Relaxed structures from a DFT study of these cases:
- solid Nd(C12H22NO2)3 (C12H22NO2 has SMILES CCC(C=C([O-])C(C)(C)C)=NCCOC); molecular crystal, 2 formula units per primitive cell
- gaseous Nd(C12H22NO2)3 (C12H22NO2 has SMILES CCC(C=C([O-])C(C)(C)C)=NCCOC); 2 formula units per primitive cell

They can include metastable forms, forms that only their symmetry keeps from distorting, and reference structures, such as a clean host or a free molecule. Many lattices were held, and may come from another functional.

The crystal (Nd(C12H22NO2)3), relaxed in rev-vdW-DF2 with the lattice free:
{"group": "P-1", "cell": {"a": 11.508, "b": 12.594, "c": 14.42, "alpha": 98.18, "beta": 97.62, "gamma": 104.38}, "sites": [["C", "2i", 0.0084, 0.4476, 0.6876], ["C", "2i", 0.0104, 0.6004, 0.8179], ["C", "2i", 0.0133, 0.0116, 0.7906], ["C", "2i", 0.0329, 0.5954, 0.1541], ["C", "2i", 0.0359, 0.0572, 0.1376], ["C", "2i", 0.0442, 0.4897, 0.7959], ["C", "2i", 0.0744, 0.7685, 0.6415], ["C", "2i", 0.0771, 0.8065, 0.8871], ["C", "2i", 0.0959, 0.6979, 0.8665], ["C", "2i", 0.0975, 0.3337, 0.4733], ["C", "2i", 0.1327, 0.0037, 0.4559], ["C", "2i", 0.1589, 0.29, 0.9996], ["C", "2i", 0.178, 0.8886, 0.9616], ["C", "2i", 0.1794, 0.4995, 0.8261], ["C", "2i", 0.1873, 0.8512, 0.0585], ["C", "2i", 0.1947, 0.1093, 0.747], ["C", "2i", 0.2359, 0.3719, 0.4908], ["C", "2i", 0.2609, 0.0066, 0.4355], ["C", "2i", 0.2707, 0.8864, 0.4161], ["C", "2i", 0.2876, 0.0701, 0.3531], ["C", "2i", 0.313, 0.537, 0.4267], ["C", "2i", 0.3146, 0.6109, 0.5203], ["C", "2i", 0.3422, 0.2394, 0.0427], ["C", "2i", 0.3559, 0.0734, 0.5236], ["C", "2i", 0.3572, 0.5961, 0.355], ["C", "2i", 0.361, 0.0394, 0.2909], ["C", "2i", 0.3659, 0.886, 0.7638], ["C", "2i", 0.3735, 0.5726, 0.101], ["C", "2i", 0.388, 0.5502, 0.2713], ["C", "2i", 0.4093, 0.099, 0.2209], ["C", "2i", 0.4234, 0.3835, 0.7926], ["C", "2i", 0.4356, 0.6327, 0.5888], ["C", "2i", 0.4366, 0.2463, 0.1293], ["C", "2i", 0.4426, 0.7451, 0.226], ["C", "2i", 0.4443, 0.6231, 0.2027], ["C", "2i", 0.4936, 0.9456, 0.8212], ["H", "2i", 0.0045, 0.9904, 0.9348], ["H", "2i", 0.0119, 0.5688, 0.076], ["H", "2i", 0.0147, 0.6774, 0.1715], ["H", "2i", 0.0172, 0.0387, 0.2821], ["H", "2i", 0.0223, 0.9139, 0.2073], ["H", "2i", 0.0231, 0.3642, 0.6697], ["H", "2i", 0.0587, 0.4062, 0.4802], ["H", "2i", 0.0622, 0.9469, 0.3988], ["H", "2i", 0.0644, 0.281, 0.525], ["H", "2i", 0.0647, 0.5042, 0.6488], ["H", "2i", 0.0881, 0.5581, 0.3367], ["H", "2i", 0.0889, 0.3201, 0.0313], ["H", "2i", 0.0997, 0.8389, 0.0841], ["H", "2i", 0.1003, 0.8183, 0.7133], ["H", "2i", 0.1077, 0.82, 0.5892], ["H", "2i", 0.1153, 0.6976, 0.6381], ["H", "2i", 0.117, 0.2105, 0.9491], ["H", "2i", 0.1176, 0.0871, 0.4622], ["H", "2i", 0.1204, 0.9728, 0.5227], ["H", "2i", 0.1305, 0.6052, 0.1781], ["H", "2i", 0.135, 0.0646, 0.1456], ["H", "2i", 0.165, 0.1868, 0.7485], ["H", "2i", 0.1665, 0.9732, 0.9692], ["H", "2i", 0.1682, 0.0609, 0.6736], ["H", "2i", 0.1863, 0.6921, 0.8949], ["H", "2i", 0.1964, 0.4177, 0.8056], ["H", "2i", 0.207, 0.3525, 0.9613], ["H", "2i", 0.2096, 0.5258, 0.9037], ["H", "2i", 0.21, 0.838, 0.3499], ["H", "2i", 0.2114, 0.7715, 0.0544], ["H", "2i", 0.2371, 0.5592, 0.7906], ["H", "2i", 0.2376, 0.5739, 0.5543], ["H", "2i", 0.2437, 0.8445, 0.4752], ["H", "2i", 0.2563, 0.914, 0.1124], ["H", "2i", 0.265, 0.894, 0.9355], ["H", "2i", 0.2682, 0.423, 0.5629], ["H", "2i", 0.2704, 0.2974, 0.4897], ["H", "2i", 0.2771, 0.5728, 0.0955], ["H", "2i", 0.2943, 0.1315, 0.7678], ["H", "2i", 0.2973, 0.9254, 0.7882], ["H", "2i", 0.3016, 0.6907, 0.5048], ["H", "2i", 0.3076, 0.1534, 0.0009], ["H", "2i", 0.338, 0.7973, 0.7702], ["H", "2i", 0.3444, 0.0316, 0.5854], ["H", "2i", 0.3461, 0.1584, 0.5424], ["H", "2i", 0.3492, 0.7529, 0.2257], ["H", "2i", 0.3641, 0.8824, 0.4109], ["H", "2i", 0.3647, 0.8894, 0.6877], ["H", "2i", 0.3694, 0.347, 0.7208], ["H", "2i", 0.3737, 0.6863, 0.3713], ["H", "2i", 0.3764, 0.4858, 0.0813], ["H", "2i", 0.3793, 0.338, 0.8442], ["H", "2i", 0.3821, 0.2956, 0.9957], ["H", "2i", 0.392, 0.9658, 0.2992], ["H", "2i", 0.414, 0.6213, 0.0497], ["H", "2i", 0.4213, 0.4709, 0.8093], ["H", "2i", 0.4359, 0.6854, 0.6567], ["H", "2i", 0.4491, 0.0805, 0.5095], ["H", "2i", 0.4541, 0.5548, 0.6045], ["H", "2i", 0.4746, 0.335, 0.1629], ["H", "2i", 0.4803, 0.7897, 0.1714], ["H", "2i", 0.4864, 0.9649, 0.1813], ["H", "2i", 0.4877, 0.3237, 0.4423], ["H", "2i", 0.4886, 0.7839, 0.8956], ["H", "2i", 0.4966, 0.939, 0.8969], ["H", "2i", 0.4984, 0.7877, 0.2958], ["N", "2i", 0.0194, 0.169, 0.1549], ["N", "2i", 0.2774, 0.4273, 0.4142], ["N", "2i", 0.3785, 0.1874, 0.1984], ["Nd", "2i", 0.2218, 0.2908, 0.2575], ["O", "2i", 0.0555, 0.2702, 0.3786], ["O", "2i", 0.1027, 0.4063, 0.2106], ["O", "2i", 0.1435, 0.0458, 0.813], ["O", "2i", 0.2426, 0.2741, 0.0756], ["O", "2i", 0.2446, 0.1554, 0.3512], ["O", "2i", 0.3771, 0.445, 0.2457]]}

A free molecule (36 C, 66 H, 3 N, 1 Nd and 6 O atoms), relaxed in rev-vdW-DF2:
112
pbc="F F F"
H -0.293 -3.95 2.538
H -4.626 1.505 0.157
H 4.136 2.157 -2.188
H 3.94 -4.82 -1.65
H 4.843 -3.338 -2.122
H 3.108 -3.509 -2.558
H 0.34 -3.726 -2.431
H -0.751 -3.852 -1.002
H 0.937 -3.271 -0.791
H 1.473 -0.224 3.983
H -0.164 -0.657 3.379
H 0.049 0.781 4.445
H 3.316 -3.742 4.262
H 1.721 -2.964 4.442
H 3.087 -2.05 3.762
H -5.616 1.152 -3.73
H -3.88 1.549 -3.807
H -4.917 2.36 -2.618
H 4.276 5.652 -0.264
H 2.551 5.218 -0.149
H 3.441 4.9 -1.65
H -3.772 -4.482 3.012
H -2.185 -4.165 3.751
H -2.288 -4.94 2.145
H -4.596 -3.153 1.04
H -3.128 -3.602 0.13
H -3.558 -1.876 0.33
H -4.423 -2.07 3.315
H -3.412 -0.775 2.602
H -2.829 -1.691 4.023
H -2.745 3.202 4.038
H -1.381 2.54 3.08
H -2.779 1.509 3.467
H -4.945 3.628 2.96
H -5.042 1.961 2.346
H -5.22 3.344 1.227
H -2.985 5.116 2.406
H -3.211 4.801 0.662
H -1.631 4.483 1.423
H 1.421 -1.053 -3.861
H 3.179 -1.341 -3.763
H 2.44 -0.936 -5.332
H 1.757 2.668 -4.631
H 0.584 1.33 -4.527
H 1.75 1.391 -5.881
H 4.81 0.613 -3.821
H 4.233 2.219 -4.351
H 4.196 0.846 -5.476
H 2.687 -1.454 -1.371
H 4.385 -1.312 -0.808
H 1.788 -4.531 2.461
H 3.106 -3.606 1.748
H -4.295 -0.667 -2.599
H -5.313 0.179 -1.435
H 4.045 3.519 1.049
H 4.895 3.229 -0.467
H 2.999 -0.137 0.739
H 3.586 -1.59 1.567
H -0.839 0.111 -3.27
H -2.548 -0.291 -3.562
H 0.492 3.336 1.326
H 2.184 3.811 1.613
H -2.303 -2.339 -2.137
H -1.152 -2.321 -3.522
H 2.576 1.694 2.877
H 1.215 2.651 3.564
O 3.496 -3.181 -0.526
O -1.338 -1.094 1.229
O -1.386 2.053 0.615
O 1.212 0.604 -2.059
C -0.18 -2.996 2.026
C -3.562 1.393 -0.046
C 3.197 1.846 -1.733
C 1.174 -2.614 1.742
C -3.237 0.648 -1.222
C 2.906 2.444 -0.466
C -1.338 -2.267 1.765
C -2.671 2.087 0.764
C 2.335 1.066 -2.497
N 1.496 -1.564 1.012
N -2.004 0.335 -1.564
N 1.828 2.168 0.245
O -0.325 -1.909 -1.656
O 0.672 0.967 2.465
C 3.865 -3.732 -1.782
C 0.07 -3.27 -1.46
C 0.5 0.172 3.64
C 2.608 -3.041 3.793
C -4.731 1.401 -3.125
C 3.524 4.901 -0.552
C -2.736 -4.174 2.797
C -3.555 -2.859 0.824
C -3.391 -1.767 3.076
C -2.473 2.535 3.204
C -4.68 2.975 2.113
C -2.718 4.438 1.578
C 2.399 -0.734 -4.249
C 1.616 1.589 -4.805
C 4.049 1.136 -4.423
C 3.394 -1.756 -0.573
C 2.218 -3.52 2.386
C -4.438 0.301 -2.093
C 3.916 3.505 -0.045
C 2.903 -1.239 0.773
C -1.734 -0.352 -2.82
C 1.52 2.95 1.439
C -1.426 -1.818 -2.572
C 1.552 2.075 2.679
C -2.739 -2.795 2.131
C -3.162 2.999 1.906
C 2.629 0.765 -3.983
Nd 0.025 0.308 -0.042
